Relaxed point defects in LiNbO2 (P63/mmc)

Each is one defect in a periodic cell, named by the atoms that it adds and removes. Nearby atoms may have rearranged, and its site needn't be the most stable one. Unless it was free, the lattice is the bulk crystal's, which may come from another functional.

Li in place of one Nb atom (Li25Nb23O48, charge -3, atomic moments summing to 0.9 μB), relaxed in r2SCAN:
96
Lattice="8.7097 5.0286 0 0 10.0571 0 0 0 10.4366" pbc="T T T"
O 0.001 1.676 1.264
O 1.453 4.196 1.268
O 4.353 4.188 1.264
O 0.001 6.708 1.264
O 2.904 6.704 1.265
O 5.803 6.702 1.268
O 1.457 9.216 1.269
O 4.359 9.217 1.264
O 7.258 9.224 1.269
O 2.909 11.731 1.268
O 5.807 11.733 1.265
O 7.255 14.245 1.268
Nb 1.452 0.839 2.603
Nb 0.001 3.353 2.602
Nb 2.898 3.35 2.604
Nb 5.806 3.354 2.605
Nb 1.449 5.867 2.605
Nb 4.354 5.865 2.604
Nb 7.257 5.866 2.603
Nb 2.905 8.382 2.604
Nb 5.809 8.378 2.603
Nb 4.354 10.893 2.605
Nb 7.26 10.898 2.604
Nb 8.708 13.414 2.604
O 0.001 1.676 3.939
O 1.452 4.193 3.94
O 4.353 4.188 3.944
O 7.257 4.189 3.94
O 0.002 6.708 3.944
O 2.904 6.704 3.944
O 5.805 6.703 3.939
O 1.456 9.217 3.939
O 4.359 9.217 3.944
O 7.259 9.222 3.938
O 2.907 11.731 3.94
O 5.808 11.733 3.944
Li 4.34 2.512 5.259
Li 2.896 5.017 5.259
Li 5.837 5.049 5.279
Li 4.369 7.54 5.258
Li 1.447 7.558 5.259
Li 5.817 10.047 5.258
Li 8.707 10.021 5.278
Li 2.872 10.074 5.279
Li 7.264 12.584 5.259
Li 1.379 2.475 5.37
Li 8.707 5.112 5.371
Li 7.33 7.501 5.371
O 2.91 3.358 6.457
O 7.219 5.847 6.468
O 1.453 5.877 6.462
O 4.343 5.863 6.457
O 2.909 8.374 6.458
O 5.798 8.386 6.46
O 8.707 8.426 6.468
O 1.489 10.873 6.468
O 4.364 10.894 6.459
O 7.255 10.907 6.456
O 5.798 13.403 6.462
O 8.708 13.401 6.458
Nb 2.869 1.674 7.822
Nb 1.433 4.164 7.822
Nb 4.354 4.191 7.822
Nb 7.272 4.219 7.822
Nb -0.001 6.704 7.822
Nb 2.904 6.706 7.822
Nb 5.836 6.702 7.822
Li 8.708 6.705 7.778
Nb 4.351 9.221 7.822
Nb 7.276 9.195 7.822
Nb 1.437 9.25 7.822
Nb 5.806 11.732 7.822
O 2.91 3.358 9.186
O 7.215 5.845 9.177
O 1.454 5.877 9.182
O 4.343 5.863 9.188
O 2.91 8.373 9.186
O 5.798 8.386 9.184
O 8.707 8.43 9.177
O 1.493 10.871 9.176
O 4.364 10.894 9.185
O 7.255 10.908 9.188
O 5.798 13.402 9.183
O 8.708 13.401 9.186
Li 1.368 2.468 10.259
Li 8.707 5.124 10.259
Li 7.341 7.495 10.26
Li 4.337 2.51 10.385
Li 2.893 5.015 10.386
Li 5.835 5.048 10.367
Li 4.372 7.538 10.387
Li 1.447 7.561 10.386
Li 5.82 10.045 10.386
Li 8.707 10.023 10.367
Li 2.874 10.073 10.366
Li 7.264 12.587 10.386

Li in place of one O atom (Li25Nb24O47, charge -1), loosely relaxed in r2SCAN:
96
Lattice="8.7097 5.0286 0 0 10.0571 0 0 0 10.4366" pbc="T T T"
Li 0.007 5.015 0.045
Li 2.959 5.106 0.045
Li 1.477 7.48 0.045
Li 4.275 7.549 0.042
Li 2.893 10.064 0.031
Li 5.765 10.117 0.041
Li 7.218 12.486 0.048
Li 4.431 12.583 0.044
Li 1.871 2.792 0.13
Li 5.826 5.033 0.055
Li 6.843 7.771 0.095
Li 8.668 14.592 0.12
O 1.52 4.255 1.241
O 1.451 9.207 1.23
O 7.278 9.23 1.24
O 2.947 11.757 1.229
O 4.367 4.196 1.265
O 0.001 6.704 1.263
O 2.914 6.717 1.261
O 5.795 6.681 1.251
O 4.372 9.207 1.262
O 5.809 11.717 1.26
O 7.231 14.179 1.252
Nb 1.416 0.893 2.516
Nb 0.083 3.36 2.585
Nb 2.924 3.378 2.64
Nb 7.269 5.808 2.626
Nb 1.464 5.886 2.627
Nb 4.369 5.872 2.632
Nb 5.845 8.349 2.627
Nb 2.9 8.396 2.615
Nb 4.352 10.889 2.615
Nb 7.266 10.875 2.626
Nb 5.801 13.387 2.634
Nb 8.691 13.402 2.642
O 0.025 1.675 3.932
O 2.909 1.682 3.969
O 1.476 4.221 3.998
O 4.367 4.206 4
O 2.907 6.724 3.978
O 5.789 6.73 3.995
O 1.441 9.206 3.973
O 4.35 9.219 3.963
O 7.232 9.208 3.983
O 5.798 11.711 3.98
O 8.699 11.714 3.991
O 7.243 14.202 4.01
Li 7.262 7.549 5.147
Li 1.461 2.507 5.157
Li 4.344 2.507 5.194
Li 2.901 5.036 5.2
Li 5.819 5.04 5.18
Li 1.445 7.555 5.189
Li 4.357 7.553 5.187
Li 5.802 10.043 5.183
Li 8.701 10.033 5.171
Li 0.019 10.051 5.155
Li 2.868 10.07 5.153
Li 7.253 12.561 5.198
O 2.902 3.355 6.495
O 5.804 3.352 6.498
O 1.448 5.865 6.497
O 4.352 5.872 6.496
O 7.245 5.863 6.479
O 2.892 8.384 6.496
O 5.795 8.385 6.495
O 8.705 8.391 6.48
O 1.455 10.892 6.481
O 4.345 10.9 6.495
O 7.251 10.891 6.496
O 8.705 13.405 6.496
Nb 2.897 1.681 7.831
Nb 1.451 4.189 7.83
Nb 4.359 4.197 7.826
Nb 7.258 4.191 7.829
Nb 2.9 6.705 7.828
Nb 5.804 6.708 7.828
Nb 8.705 6.704 7.783
Nb 1.442 9.22 7.831
Nb 4.342 9.226 7.825
Nb 7.251 9.217 7.829
Nb 5.802 11.732 7.828
Nb 8.706 11.723 7.826
O 1.404 0.864 9.189
O 2.926 3.371 9.158
O 5.807 3.353 9.169
O 1.449 5.865 9.169
O 4.354 5.874 9.169
O 7.295 5.894 9.191
O 8.703 8.333 9.189
O 2.892 8.383 9.17
O 5.773 8.397 9.161
O 4.346 10.9 9.17
O 7.25 10.889 9.169
O 8.702 13.378 9.159
Li 0.021 1.674 10.378

Nb in place of one Li atom (Li23Nb25O48, charge +2, atomic moments summing to 1.8 μB), loosely relaxed in r2SCAN:
96
Lattice="8.7097 5.0286 0 0 10.0571 0 0 0 10.4366" pbc="T T T"
Li 1.532 7.392 0.002
O 0.009 1.724 1.242
O 1.508 9.194 1.244
O 1.453 4.196 1.269
O 4.348 4.183 1.271
O 0.004 6.708 1.268
O 2.912 6.699 1.27
O 5.814 6.699 1.268
O 4.365 9.213 1.269
O 7.261 9.224 1.268
O 2.903 11.727 1.27
O 5.801 11.726 1.271
O 7.2 14.21 1.256
Nb 0.001 3.365 2.614
Nb 2.902 3.352 2.612
Nb 1.453 5.864 2.614
Nb 4.353 5.863 2.612
Nb 7.247 5.865 2.625
Nb 0 8.366 2.625
Nb 2.918 8.37 2.617
Nb 5.807 8.382 2.611
Nb 1.465 10.897 2.63
Nb 4.358 10.89 2.614
Nb 7.258 10.891 2.612
Nb 5.793 13.398 2.619
O 0.001 1.676 3.948
O 1.451 4.188 3.949
O 4.353 4.186 3.948
O 2.91 6.701 3.95
O 5.81 6.702 3.949
O 4.36 9.212 3.95
O 7.263 9.217 3.948
O 0.001 6.702 3.954
O 1.457 9.213 3.951
O 2.908 11.733 3.953
O 5.806 11.729 3.951
O 7.257 14.241 3.951
Li 0.001 0.001 5.214
Li 1.45 2.525 5.212
Li 4.353 2.514 5.21
Li 2.901 5.03 5.211
Li 5.801 5.029 5.209
Li 1.454 7.545 5.215
Li 4.354 7.543 5.213
Li 7.26 7.545 5.212
Li 2.907 10.051 5.215
Li 5.807 10.057 5.211
Li 8.708 10.06 5.21
Li 7.254 12.565 5.208
O 1.451 0.845 6.475
O 2.904 3.358 6.472
O 5.802 3.355 6.47
O 1.446 5.87 6.476
O 4.35 5.874 6.474
O 7.254 5.873 6.475
O 2.899 8.385 6.475
O 5.799 8.385 6.474
O 8.707 8.383 6.471
O 4.356 10.901 6.475
O 7.259 10.898 6.474
O 8.709 13.412 6.478
Nb 0 1.69 7.802
Nb 2.916 1.689 7.804
Nb 1.453 4.195 7.81
Nb 4.351 4.196 7.809
Nb 7.244 4.19 7.796
Nb 2.902 6.703 7.813
Nb 5.791 6.717 7.807
Nb 1.462 9.222 7.8
Nb 4.357 9.224 7.812
Nb 7.255 9.223 7.81
Nb 5.808 11.734 7.81
Nb 8.708 11.722 7.81
O 1.514 0.88 9.172
O 2.909 3.36 9.152
O 5.806 3.358 9.152
O 1.448 5.861 9.155
O 4.344 5.873 9.154
O 7.198 5.892 9.184
O 2.895 8.387 9.156
O 5.797 8.388 9.153
O 8.707 8.379 9.155
O 4.362 10.905 9.151
O 7.257 10.89 9.154
O 8.698 13.358 9.184
Nb 0.001 0 10.43
Li 4.36 2.517 10.428
Li 1.532 2.63 10.42
Li 0.001 5.023 10.429
Li 2.905 5.02 10.429
Li 5.655 5.029 10.43
Li 4.351 7.546 10.429
Li 7.175 7.685 10.427
Li 3.062 10.068 10.431
Li 5.81 10.064 10.429
Li 7.195 12.446 10.43

Nb in place of one Li atom (Li23Nb25O48, charge +4), loosely relaxed in r2SCAN:
96
Lattice="8.7097 5.0286 0 0 10.0571 0 0 0 10.4366" pbc="T T T"
Nb 0 0.001 0.001
Li 2.904 5.026 0
Li 1.554 7.374 -0.001
Li 4.359 7.54 0.001
Li 7.158 7.714 -0.001
Li 3.098 10.047 0
Li 5.803 10.06 0
Li 8.708 10.06 0.001
Li 7.163 12.398 0.001
Li 4.352 12.567 0.001
O -0.001 1.708 1.184
O 7.233 4.177 1.185
O 1.482 9.202 1.183
O 2.904 1.676 1.271
O 1.452 4.198 1.278
O 4.347 4.188 1.279
O 0 6.705 1.27
O 2.91 6.699 1.279
O 5.806 6.707 1.27
O 4.364 9.217 1.278
O 7.256 9.228 1.279
O 5.8 11.73 1.279
Nb 1.463 0.844 2.61
Nb 5.795 3.348 2.606
Nb 2.905 3.354 2.615
Nb 1.45 5.863 2.614
Nb 4.351 5.87 2.614
Nb 7.245 5.874 2.61
Nb 0.001 8.368 2.611
Nb 2.917 8.374 2.605
Nb 5.801 8.385 2.615
Nb 8.708 8.396 2.606
Nb 4.357 10.897 2.615
Nb 7.258 10.892 2.615
O 0.002 1.671 3.93
O 1.447 4.184 3.94
O 4.362 4.189 3.94
O 7.265 4.194 3.93
O 0.002 6.708 3.944
O 2.901 6.71 3.939
O 5.812 6.703 3.943
O 1.449 9.221 3.931
O 4.349 9.219 3.94
O 7.263 9.215 3.94
O 2.902 11.731 3.944
O 5.81 11.742 3.94
Li 0 0 5.218
Li 1.452 2.514 5.218
Li 4.355 2.515 5.218
Li -0.001 5.028 5.218
Li 2.903 5.028 5.218
Li 5.806 5.028 5.219
Li 1.451 7.543 5.217
Li 4.354 7.543 5.219
Li 7.259 7.543 5.219
Li 2.903 10.058 5.218
Li 5.807 10.059 5.219
Li 7.258 12.573 5.218
O 1.445 0.836 6.506
O 2.899 3.344 6.496
O 5.807 3.355 6.493
O 1.446 5.871 6.497
O 4.36 5.868 6.497
O 7.26 5.865 6.504
O 2.898 8.383 6.494
O 5.808 8.376 6.497
O 8.708 8.378 6.493
O 4.347 10.898 6.497
O 7.262 10.903 6.497
O 8.708 13.415 6.506
Nb 2.915 1.682 7.831
Nb 1.452 4.195 7.822
Nb 4.351 4.188 7.822
Nb 7.247 4.185 7.826
Nb 0.002 6.691 7.831
Nb 2.907 6.701 7.823
Nb 5.794 6.712 7.832
Nb 8.708 6.717 7.825
Nb 1.462 9.212 7.826
Nb 4.36 9.218 7.823
Nb 7.258 9.224 7.822
Nb 5.804 11.731 7.823
O 0 3.353 9.165
O 2.909 3.356 9.158
O 5.805 3.353 9.166
O 1.452 5.858 9.159
O 4.346 5.869 9.158
O 2.903 8.381 9.166
O 5.799 8.387 9.158
O 4.362 10.899 9.159
O 7.258 10.889 9.158
O 1.476 0.853 9.251
O 7.229 5.884 9.254
O 0 8.351 9.252
Li 1.543 2.689 10.435
Li 5.609 5.024 10.435

Nb in place of one Li atom (Li23Nb25O48, charge -2), loosely relaxed in r2SCAN:
96
Lattice="8.7097 5.0286 0 0 10.0571 0 0 0 10.4366" pbc="T T T"
Li 5.657 5.041 0.006
Li 3.049 10.071 0.01
O 0.002 1.746 1.23
O 7.024 4.2 1.151
O 1.688 9.226 1.157
O 2.927 1.701 1.264
O 1.45 4.203 1.276
O 4.316 4.19 1.273
O 2.917 6.685 1.274
O 5.789 6.726 1.266
O 4.395 9.215 1.272
O 7.264 9.228 1.272
O 5.794 11.715 1.275
O 8.708 11.713 1.261
Nb 0.002 8.479 2.403
Nb 1.47 0.851 2.58
Nb 0.001 3.367 2.616
Nb 2.902 3.362 2.625
Nb 1.436 5.878 2.639
Nb 4.351 5.866 2.624
Nb 7.247 5.88 2.581
Nb 2.91 8.37 2.609
Nb 5.809 8.39 2.623
Nb 4.357 10.895 2.625
Nb 7.267 10.903 2.638
Nb 5.804 13.403 2.608
O 0.004 1.672 3.934
O 1.42 9.226 3.892
O 7.3 14.257 3.894
O 2.897 1.672 3.964
O 1.454 4.174 3.97
O 4.362 4.188 3.965
O -0.001 6.617 4.024
O 2.907 6.702 3.969
O 5.813 6.7 3.959
O 4.354 9.217 3.963
O 7.26 9.2 3.971
O 5.801 11.738 3.969
Li 1.459 2.494 5.219
Li 0.002 5.046 5.217
Li 2.906 5.036 5.226
Li 4.339 7.544 5.233
Li 7.255 7.532 5.218
Li 1.426 7.561 5.23
Li 0.005 10.026 5.244
Li 5.801 10.061 5.226
Li 4.371 12.566 5.231
Li 7.289 12.584 5.219
Li 5.836 4.986 5.26
Li 2.872 10.011 5.27
O 0.001 3.363 6.44
O 2.972 8.337 6.426
O 4.337 10.888 6.447
O 5.764 13.379 6.437
O 2.907 3.343 6.459
O 1.452 5.864 6.45
O 4.372 5.858 6.458
O 7.253 5.867 6.508
O 5.805 8.375 6.451
O 1.444 10.875 6.519
O 7.253 10.886 6.451
O 8.699 13.472 6.595
Nb 1.462 4.199 7.798
Nb 4.371 4.189 7.804
Nb 2.895 6.709 7.803
Nb 5.794 6.721 7.818
Nb 8.706 6.758 7.819
Nb 4.334 9.221 7.804
Nb 7.245 9.224 7.798
Nb 2.918 11.735 7.818
Nb 5.803 11.733 7.803
Nb 8.704 11.704 7.818
Nb 7.305 4.251 7.993
Nb 1.371 9.263 8.032
O 2.926 3.374 9.154
O 5.787 3.352 9.193
O 1.476 5.814 9.164
O 4.347 5.875 9.169
O 7.203 6.037 9.234
O 2.918 8.372 9.198
O 5.786 8.397 9.164
O 8.707 8.423 9.163
O 7.228 10.842 9.162
O 4.36 10.898 9.176
O 1.508 1.043 9.255
O 8.702 13.054 9.351
Li 4.355 2.526 10.423
Li 1.505 2.632 10.421
Li 2.902 5.029 10.423
Li 1.532 7.402 10.424
Li 4.351 7.556 10.424
Li 7.215 7.654 10.424
Nb 0.007 9.942 10.352
Li 5.808 10.049 10.422
Li 8.708 10.075 10.421
Li 7.171 12.432 10.414

Nb in place of one Li atom (Li23Nb25O48, charge -4, atomic moments summing to 1.9 μB), loosely relaxed in r2SCAN:
96
Lattice="8.7097 5.0286 0 0 10.0571 0 0 0 10.4366" pbc="T T T"
Li 4.349 2.525 0.004
Li 2.907 5.023 0.003
Li 5.677 5.045 0.009
Li 1.521 7.4 0
Nb 0.068 9.973 0.033
Li 5.813 10.044 0.003
Li 3.06 10.066 0.001
Li 8.702 10.069 0.007
Li 7.174 12.444 0.004
O 1.763 9.071 1.061
O 7.037 4.235 1.164
O 0.004 6.69 1.25
O 8.59 6.833 1.19
O 2.914 11.733 1.228
O 1.443 4.207 1.262
O 4.309 4.183 1.264
O 2.93 6.656 1.268
O 5.761 6.727 1.265
O 4.413 9.208 1.264
O 7.246 9.248 1.264
O 5.79 11.719 1.261
Nb 0.026 8.515 2.407
Nb 1.387 10.832 2.46
Nb 2.876 3.333 2.625
Nb 1.439 5.881 2.64
Nb 4.339 5.855 2.635
Nb 7.207 5.894 2.614
Nb 2.927 8.362 2.614
Nb 5.807 8.392 2.634
Nb 8.703 8.404 2.62
Nb 4.345 10.889 2.628
Nb 7.263 10.922 2.638
Nb 5.785 13.395 2.619
O 0.002 1.677 3.944
O 1.432 9.234 3.904
O 7.263 14.247 3.937
O 1.451 4.178 3.987
O 4.347 4.179 3.987
O -0.001 6.626 4.027
O 2.905 6.694 3.99
O 5.784 6.712 4
O 4.363 9.217 3.986
O 7.253 9.216 3.99
O 2.925 11.734 3.987
O 5.801 11.733 3.989
Li 1.467 2.456 5.174
Li 0.007 5.045 5.214
Li 2.904 5.023 5.218
Li 5.843 4.992 5.245
Li 4.339 7.545 5.231
Li 7.272 7.531 5.217
Li 1.435 7.58 5.212
Li 0.017 10.04 5.205
Li 2.855 10.03 5.233
Li 5.805 10.064 5.219
Li 4.359 12.558 5.218
Li 7.313 12.597 5.183
O 0.004 3.369 6.443
O 2.97 8.341 6.413
O 2.921 3.358 6.459
O 1.451 5.86 6.453
O 4.368 5.864 6.452
O 7.26 5.87 6.487
O 0.002 8.41 6.518
O 5.81 8.38 6.456
O 1.452 10.885 6.499
O 4.362 10.898 6.454
O 7.26 10.888 6.46
O 5.822 13.401 6.465
Nb 0.013 1.729 7.829
Nb 1.464 4.198 7.805
Nb 4.383 4.209 7.816
Nb 0.004 6.688 7.829
Nb 2.895 6.719 7.798
Nb 5.797 6.718 7.82
Nb 4.327 9.223 7.8
Nb 7.25 9.221 7.807
Nb 2.928 11.745 7.821
Nb 5.813 11.738 7.813
Nb 7.314 14.262 7.921
Nb 1.325 9.267 8.022
O 2.933 3.392 9.173
O 1.472 5.826 9.171
O 4.347 5.887 9.18
O 7.218 5.987 9.234
O 2.911 8.37 9.178
O 5.784 8.396 9.171
O 8.709 8.428 9.175
O 7.234 10.842 9.175
O 4.378 10.896 9.175
O 5.801 13.404 9.199
O 1.533 1.044 9.275
O 8.645 13.113 9.363
Li 1.503 2.632 10.432
Li 4.335 7.554 10.433
Li 7.196 7.637 10.435

Nb in place of one Li atom (Li23Nb25O48, charge +3, atomic moments summing to 0.9 μB), loosely relaxed in r2SCAN:
96
Lattice="8.7097 5.0286 0 0 10.0571 0 0 0 10.4366" pbc="T T T"
Nb 0 0.001 0
Li 2.904 5.026 0
Li 5.621 5.022 0.002
Li 4.358 7.54 0.001
Li 7.165 7.707 0.002
Li 5.804 10.06 0
Li 8.708 10.06 0
Li 7.168 12.413 0.001
Li 4.352 12.568 0
O 0.002 1.719 1.218
O 1.482 9.202 1.199
O 7.221 14.225 1.224
O 2.902 1.676 1.272
O 1.45 4.2 1.275
O 4.345 4.186 1.278
O 0 6.707 1.271
O 2.91 6.699 1.275
O 5.809 6.705 1.272
O 4.363 9.216 1.273
O 7.256 9.231 1.278
O 5.797 11.73 1.277
Nb 1.459 0.846 2.619
Nb 5.794 3.349 2.614
Nb 2.899 3.353 2.616
Nb 1.449 5.865 2.615
Nb 4.351 5.868 2.616
Nb 7.243 5.875 2.62
Nb 2.913 8.376 2.608
Nb 5.802 8.385 2.616
Nb 8.706 8.396 2.613
Nb 4.352 10.895 2.616
Nb 7.257 10.897 2.616
Nb 8.705 13.398 2.619
O 0 1.677 3.943
O 2.903 1.675 3.95
O 1.448 4.189 3.948
O 4.355 4.188 3.947
O 7.258 4.191 3.943
O 0.001 6.707 3.95
O 2.902 6.709 3.946
O 5.809 6.704 3.949
O 1.45 9.22 3.94
O 4.35 9.217 3.947
O 7.26 9.22 3.947
O 5.806 11.738 3.947
Li 0 0 5.218
Li 1.453 2.518 5.218
Li 4.355 2.515 5.218
Li -0.001 5.028 5.219
Li 2.903 5.029 5.218
Li 5.803 5.029 5.219
Li 1.452 7.54 5.217
Li 4.354 7.543 5.219
Li 7.257 7.546 5.22
Li 2.906 10.058 5.217
Li 5.806 10.058 5.219
Li 7.256 12.569 5.218
O 1.452 0.838 6.493
O 2.903 3.349 6.489
O 5.807 3.354 6.487
O 1.449 5.866 6.489
O 4.36 5.869 6.49
O 7.259 5.866 6.496
O 0 8.38 6.493
O 2.9 8.382 6.489
O 5.806 8.377 6.49
O 8.708 8.38 6.488
O 4.354 10.898 6.489
O 7.261 10.898 6.49
Nb 0.002 1.686 7.817
Nb 1.456 4.191 7.821
Nb 4.354 4.19 7.821
Nb 0.005 6.691 7.824
Nb 2.906 6.7 7.821
Nb 5.798 6.711 7.828
Nb 1.464 9.212 7.817
Nb 4.36 9.219 7.821
Nb 7.258 9.221 7.822
Nb 2.918 11.738 7.823
Nb 5.808 11.732 7.821
Nb 7.251 14.241 7.817
O 1.488 0.862 9.212
O 0 3.35 9.164
O 2.912 3.356 9.16
O 5.808 3.354 9.164
O 1.453 5.856 9.16
O 4.347 5.87 9.163
O 7.228 5.884 9.238
O 2.901 8.382 9.164
O 5.799 8.387 9.163
O 4.364 10.9 9.16
O 7.259 10.887 9.161
O 8.707 13.368 9.219
Li 1.539 2.674 10.435
Li 1.547 7.381 10.434
Li 3.086 10.053 10.433

Nb in place of one Li atom (Li23Nb25O48, charge +1, atomic moments summing to 2.7 μB), loosely relaxed in r2SCAN:
96
Lattice="8.7097 5.0286 0 0 10.0571 0 0 0 10.4366" pbc="T T T"
O 0.004 1.767 1.269
O 1.454 4.202 1.271
O 4.348 4.186 1.268
O 0.002 6.708 1.268
O 2.914 6.7 1.269
O 5.812 6.702 1.268
O 1.532 9.174 1.27
O 4.366 9.213 1.269
O 7.26 9.229 1.268
O 2.902 11.731 1.268
O 5.799 11.726 1.27
O 7.182 14.201 1.269
Nb 1.459 0.842 2.618
Nb 5.79 3.342 2.622
Nb 0 3.371 2.622
Nb 2.903 3.355 2.615
Nb 1.456 5.869 2.615
Nb 4.355 5.863 2.614
Nb 7.254 5.871 2.617
Nb 0.001 8.373 2.617
Nb 2.92 8.372 2.622
Nb 5.812 8.384 2.615
Nb 4.356 10.892 2.615
Nb 7.255 10.896 2.615
O 7.259 14.246 3.95
O 0.002 1.677 3.95
O 2.902 1.675 3.956
O 1.453 4.196 3.956
O 4.354 4.186 3.957
O 0.001 6.708 3.956
O 2.911 6.703 3.957
O 5.812 6.702 3.955
O 1.455 9.218 3.951
O 4.362 9.215 3.957
O 7.262 9.224 3.957
O 5.803 11.731 3.957
Li 0 0 5.219
Li 1.448 2.519 5.213
Li 4.353 2.514 5.21
Li 2.903 5.03 5.211
Li 5.806 5.025 5.213
Li 1.453 7.548 5.214
Li 4.353 7.544 5.212
Li 7.262 7.543 5.214
Li 2.901 10.053 5.214
Li 5.806 10.056 5.211
Li 8.708 10.059 5.211
Li 7.253 12.572 5.212
O 1.448 0.838 6.478
O 2.907 3.355 6.465
O 5.809 3.356 6.467
O 1.448 5.862 6.464
O 4.347 5.872 6.465
O 7.256 5.867 6.478
O 2.897 8.384 6.468
O 5.798 8.384 6.465
O 8.708 8.376 6.468
O 4.356 10.9 6.464
O 7.257 10.89 6.465
O 8.708 13.412 6.478
Nb 2.922 1.688 7.8
Nb 1.455 4.191 7.807
Nb 4.354 4.195 7.806
Nb 7.252 4.189 7.814
Nb 0 6.683 7.8
Nb 2.898 6.703 7.808
Nb 5.787 6.716 7.8
Nb 8.708 6.71 7.814
Nb 1.455 9.217 7.815
Nb 4.354 9.224 7.808
Nb 7.254 9.217 7.807
Nb 5.808 11.731 7.806
O 1.544 0.897 9.163
O 2.912 3.361 9.152
O 5.807 3.355 9.156
O 1.45 5.855 9.153
O 4.341 5.874 9.153
O 7.162 5.921 9.161
O 2.898 8.384 9.157
O 5.793 8.388 9.153
O 8.708 8.379 9.156
O 4.364 10.902 9.153
O 7.255 10.883 9.152
O 8.704 13.3 9.162
Li 1.526 2.616 10.425
Li 0.002 5.02 10.427
Li 2.905 5.025 10.427
Li 5.677 5.037 10.428
Nb 8.709 5.029 10.421
Li 1.513 7.424 10.43
Li 4.35 7.547 10.427
Li 7.187 7.654 10.429
Li 3.036 10.066 10.43
Li 5.809 10.06 10.427
Li 7.207 12.457 10.424
Li 4.363 12.575 10.427

Nb in place of one Li atom (Li23Nb25O48, charge -1, atomic moments summing to 2.8 μB), loosely relaxed in r2SCAN:
96
Lattice="8.7097 5.0286 0 0 10.0571 0 0 0 10.4366" pbc="T T T"
Li 4.354 2.517 0.017
Li 1.507 2.611 0.011
Li 2.894 5.023 0.017
Li 5.658 5.025 0
Li 1.533 7.435 0.002
Li 4.358 7.543 0.015
Li 7.198 7.641 0.001
Li 3.039 10.061 0.005
Li 5.806 10.052 0.017
Li 8.706 10.064 0.016
Li 7.163 12.46 0.008
Nb 8.688 15.021 0.143
O 6.983 4.135 1.148
O 0.024 1.817 1.239
O 1.693 9.218 1.192
O 8.708 11.758 1.248
O 2.914 1.699 1.268
O 1.447 4.222 1.283
O 4.305 4.188 1.279
O 2.92 6.701 1.272
O 5.8 6.723 1.263
O 4.393 9.215 1.279
O 7.259 9.242 1.275
O 5.779 11.716 1.276
Nb 0.006 8.499 2.463
Nb 1.468 0.863 2.609
Nb 5.784 3.346 2.627
Nb 2.895 3.366 2.634
Nb 1.442 5.898 2.631
Nb 4.35 5.866 2.626
Nb 7.268 5.882 2.577
Nb 2.925 8.378 2.63
Nb 5.816 8.391 2.628
Nb 8.707 8.419 2.632
Nb 4.356 10.897 2.633
Nb 7.259 10.92 2.631
O 7.284 4.212 3.915
O 1.446 9.231 3.932
O -0.001 1.695 3.959
O 2.912 1.685 3.985
O 1.451 4.201 3.977
O 4.35 4.194 3.982
O -0.001 6.64 4.001
O 2.907 6.71 3.979
O 5.795 6.712 3.967
O 4.365 9.219 3.983
O 7.257 9.224 3.978
O 5.801 11.74 3.982
Li 1.444 2.505 5.217
Li 2.898 5.03 5.217
Li 5.822 5.031 5.2
Li 1.398 7.54 5.165
Li 4.355 7.537 5.212
Li 7.257 7.527 5.208
Li 0 10.048 5.185
Li 2.896 10.061 5.206
Li 5.811 10.059 5.218
Li 8.706 10.061 5.212
Li 4.362 12.574 5.219
Li 7.307 12.576 5.17
O 2.902 3.346 6.475
O 5.813 3.358 6.464
O 1.449 5.846 6.478
O 4.348 5.864 6.468
O 7.25 5.864 6.468
O 0.001 8.368 6.472
O 2.904 8.369 6.465
O 5.799 8.373 6.472
O 8.699 8.368 6.472
O 1.454 10.889 6.476
O 4.36 10.891 6.473
O 7.255 10.878 6.476
Nb 0.001 1.666 7.823
Nb 1.451 4.169 7.822
Nb 4.363 4.19 7.817
Nb 0.003 6.675 7.819
Nb 2.905 6.688 7.816
Nb 5.794 6.702 7.823
Nb 1.472 9.201 7.818
Nb 4.359 9.212 7.818
Nb 7.253 9.204 7.822
Nb 2.923 11.731 7.825
Nb 5.82 11.734 7.815
Nb 7.273 14.249 7.822
O 2.908 3.353 9.177
O 1.455 5.841 9.173
O 4.338 5.865 9.176
O 7.198 5.905 9.212
O 0.02 8.294 9.197
O 2.914 8.363 9.168
O 5.791 8.381 9.177
O 8.703 8.372 9.178
O 1.496 10.902 9.204
O 4.37 10.89 9.173
O 7.253 10.875 9.175
O 5.804 13.404 9.165
